Relaxed structures from a DFT study of gaseous Co(C2Me2)(CO)(NO); name: (2-butyne)(carbonyl)(nitrosyl)cobalt

They can include metastable forms and fragments. An ion may have rearranged or come apart. Learned potentials proposed many of the starting structures.

The neutral form of Co(C2Me2)(CO)(NO) (5 C, 1 Co, 6 H, 1 N and 2 O atoms, singlet), relaxed in ωB97X-D3(BJ):
15
pbc="F F F"
Co -0.036 0.82 -1.016
C -1.792 -0.768 1.135
C -0.532 -0.34 0.477
C 0.726 -0.32 0.329
C 2.12 -0.698 0.663
H -2.456 -1.272 0.416
H -1.586 -1.461 1.964
H -2.337 0.101 1.534
H 2.709 0.197 0.917
H 2.15 -1.395 1.515
H 2.606 -1.175 -0.202
C -1.759 1.256 -1.398
O -2.85 1.504 -1.613
N 1.125 1.527 -2.011
O 1.912 2.024 -2.71

The cation of Co(C2Me2)(CO)(NO) (5 C, 1 Co, 6 H, 1 N and 2 O atoms, charge +1, doublet), relaxed in ωB97X-D3(BJ):
15
pbc="F F F"
Co -0.115 0.829 -0.765
C -1.579 -0.193 1.741
C -0.4 -0.436 0.882
C 0.633 -0.829 0.33
C 1.876 -1.489 -0.114
H -2.5 -0.53 1.243
H -1.456 -0.766 2.673
H -1.68 0.87 2.005
H 2.736 -0.812 -0.02
H 2.05 -2.367 0.526
H 1.8 -1.83 -1.157
C -1.553 1.087 -2.096
O -2.378 1.196 -2.85
N 1.089 2.102 -1.251
O 1.477 3.168 -1.146

The anion of Co(C2Me2)(CO)(NO) (5 C, 1 Co, 6 H, 1 N and 2 O atoms, charge -1, doublet), relaxed in ωB97X-D3(BJ):
15
pbc="F F F"
Co -0.268 0.531 -1.282
C -1.581 -1.01 1.249
C -0.59 -0.329 0.365
C 0.652 0.047 0.274
C 1.972 0.078 0.962
H -2.009 -1.897 0.75
H -1.138 -1.34 2.208
H -2.428 -0.342 1.479
H 2.321 1.118 1.073
H 1.951 -0.392 1.964
H 2.733 -0.435 0.352
C -1.816 0.508 -2.128
O -2.893 0.415 -2.555
N 0.964 1.358 -2.336
O 2.129 1.69 -2.376

The neutral form of Co(C2Me2)(NO) (4 C, 1 Co, 6 H, 1 N and 1 O atoms, singlet), relaxed in ωB97X-D3(BJ):
13
pbc="F F F"
Co 1.433 0.126 -0.45
C -1.506 0.106 -1.588
C -0.489 0.034 -0.509
C -0.1 -0.085 0.694
C -0.297 -0.264 2.155
H -2.522 0 -1.174
H -1.442 1.068 -2.118
H -1.344 -0.691 -2.329
H 0.114 0.592 2.71
H 0.221 -1.168 2.509
H -1.368 -0.356 2.395
N 3.088 0.27 -0.971
O 4.214 0.367 -1.324

The cation of Co(C2Me2)(NO) (4 C, 1 Co, 6 H, 1 N and 1 O atoms, charge +1, doublet), relaxed in ωB97X-D3(BJ):
13
pbc="F F F"
Co 1.411 0.191 -0.14
C -0.327 0.543 2.217
C -0.419 0.131 0.796
C -0.707 -0.247 -0.342
C -1.281 -0.716 -1.614
H -1.019 1.38 2.395
H -0.607 -0.302 2.862
H 0.684 0.875 2.506
H -0.837 -1.674 -1.92
H -1.131 0.024 -2.414
H -2.362 -0.86 -1.469
N 2.815 0.265 -1.144
O 3.78 0.389 -1.733

The anion of Co(C2Me2)(NO) (4 C, 1 Co, 6 H, 1 N and 1 O atoms, charge -1, doublet), relaxed in ωB97X-D3(BJ):
13
pbc="F F F"
Co 1.695 0.201 -0.664
C -0.453 0.416 1.896
C 0.255 0.217 0.583
C -0.165 -0.206 -0.614
C -1.511 -0.647 -1.121
H -1.531 0.156 1.854
H 0.01 -0.199 2.689
H -0.373 1.465 2.231
H -1.466 -1.681 -1.508
H -1.84 -0.016 -1.966
H -2.304 -0.612 -0.345
N 3.284 0.387 -1.294
O 4.397 0.52 -1.74

The neutral form of Co(C2Me2)(CO) (5 C, 1 Co, 6 H and 1 O atoms, doublet), relaxed in ωB97X-D3(BJ):
13
pbc="F F F"
Co 1.036 -1.364 -0.157
C -1.637 -0.807 1.535
C -0.502 -0.552 0.602
C 0.084 0.273 -0.182
C 0.233 1.584 -0.861
H -2.252 -1.648 1.176
H -1.265 -1.086 2.533
H -2.287 0.076 1.641
H 1.201 2.045 -0.616
H 0.191 1.466 -1.955
H -0.57 2.276 -0.555
C 2.453 -1.251 -1.221
O 3.315 -1.011 -1.94

The cation of Co(C2Me2)(CO) (5 C, 1 Co, 6 H and 1 O atoms, charge +1, triplet), relaxed in ωB97X-D3(BJ):
13
pbc="F F F"
Co -1.188 0.659 -0.337
C 1.833 1.317 -0.092
C 0.866 0.212 0.065
C 0.235 -0.829 0.249
C -0.284 -2.183 0.531
H 1.593 2.163 0.57
H 1.875 1.67 -1.133
H 2.83 0.94 0.183
H 0.562 -2.816 0.838
H -0.742 -2.632 -0.362
H -1.018 -2.172 1.35
C -2.806 1.567 -0.796
O -3.756 2.103 -1.067

The anion of Co(C2Me2)(CO) (5 C, 1 Co, 6 H and 1 O atoms, charge -1, triplet), relaxed in ωB97X-D3(BJ):
13
pbc="F F F"
Co -1.561 0.832 -0.669
C 1.707 0.263 -0.439
C 0.218 0.25 -0.272
C -0.664 -0.397 0.469
C -0.571 -1.464 1.523
H 1.992 0.018 -1.477
H 2.121 1.266 -0.233
H 2.222 -0.458 0.231
H 0.472 -1.787 1.724
H -1.151 -2.358 1.23
H -1.006 -1.114 2.476
C -1.843 2.06 -1.871
O -1.937 2.889 -2.693
